Relaxed point defects in Cu2ZnSiTeSe3 (Cm)

Each is one defect in a periodic cell, named by the atoms that it adds and removes. Nearby atoms may have rearranged, and its site needn't be the most stable one. Unless it was free, the lattice is the bulk crystal's, which may come from another functional.

Ag in place of one Cu atom (AgCu23Se36Si12Te12Zn12), relaxed in r2SCAN:
96
Lattice="-12.0846 0 -5.6418 -0.1256 7.9302 -11.2885 -0.1256 -7.9302 -11.2885" pbc="T T T"
Zn -10.233 -0.019 -25.471
Se -8.2 -0.007 -24.07
Te -4.36 -0.005 -24.006
Cu -8.251 -1.877 -22.569
Cu -8.278 1.866 -22.574
Se -6.251 -2.09 -21.256
Se -10.266 -1.857 -21.272
Se -10.28 1.873 -21.255
Se -6.295 2.093 -21.241
Zn -10.168 -3.965 -19.916
Si -10.334 0.004 -19.868
Zn -6.19 -0.001 -19.869
Zn -10.195 3.965 -19.882
Si -2.36 -0.004 -19.832
Se -8.157 -3.962 -18.468
Se -12.166 0.008 -18.455
Se -8.173 3.967 -18.452
Te -4.312 -3.973 -18.353
Se -4.185 -0.022 -18.417
Te -8.326 -0.004 -18.343
Te -0.318 0.007 -18.348
Te -4.338 3.968 -18.325
Cu -8.137 -5.822 -16.962
Ag -12.193 -6.125 -16.89
Cu -8.206 -2.105 -16.935
Cu -0.191 -2.096 -16.937
Cu -4.219 -1.89 -16.925
Cu -12.206 1.862 -16.927
Cu -4.197 1.862 -16.924
Cu -8.205 2.101 -16.934
Cu -0.194 2.095 -16.927
Cu -8.204 5.833 -16.936
Se -6.165 -6.063 -15.613
Se -10.205 -2.099 -15.606
Se -2.211 -2.084 -15.634
Se -6.215 -1.88 -15.602
Se -6.206 1.868 -15.609
Se -10.208 2.098 -15.607
Se -2.199 2.088 -15.606
Se -10.206 5.845 -15.602
Se -6.209 6.064 -15.604
Se -10.043 -5.832 -15.505
Zn -6.113 -3.972 -14.231
Si -10.231 -3.948 -14.188
Si -2.258 -3.95 -14.245
Zn -10.127 -0.002 -14.235
Si -6.265 -0.003 -14.223
Zn -2.109 -0.006 -14.234
Si -10.269 3.968 -14.22
Zn -6.12 3.965 -14.233
Si -2.263 3.959 -14.223
Se -12.088 -3.976 -12.803
Se -4.082 -3.965 -12.815
Te -0.231 -3.884 -12.778
Se -8.097 0.001 -12.813
Se -12.103 3.969 -12.81
Se -4.095 3.962 -12.809
Te -8.222 -3.952 -12.675
Te -4.248 -0.006 -12.706
Te -8.253 3.965 -12.703
Te -0.247 3.951 -12.707
Cu -4.195 -5.836 -11.318
Cu -12.135 -2.109 -11.291
Cu -4.119 -2.105 -11.291
Cu -8.103 -1.854 -11.29
Cu -0.127 -1.846 -11.276
Cu -8.129 1.862 -11.297
Cu -12.137 2.094 -11.305
Cu -4.13 2.092 -11.292
Cu -4.121 5.83 -11.292
Cu -0.124 6.043 -11.273
Se -6.117 -2.09 -9.957
Se -10.113 -1.89 -10.002
Se -2.127 -1.877 -9.956
Se -10.138 1.862 -9.986
Se -2.131 1.869 -9.968
Se -6.135 2.093 -9.969
Se -2.133 6.071 -9.957
Se -2.286 -6.046 -9.865
Si -6.211 -3.962 -8.573
Si -10.193 -0.026 -8.621
Zn -6.062 0.002 -8.584
Si -2.195 0 -8.578
Si -6.194 3.967 -8.587
Zn -2.044 3.968 -8.592
Zn -2.058 -3.94 -8.537
Se -12.054 -0.142 -7.296
Se -4.03 -0.002 -7.168
Te -8.203 -0.002 -7.063
Te -0.179 -0.009 -7.063
Cu -4.047 1.86 -5.657
Cu -4.09 -1.858 -5.647
Se -2.077 -2.122 -4.356
Se -2.052 2.108 -4.341
Zn -2.013 -0.014 -3.018
Si -6.132 0.002 -2.931
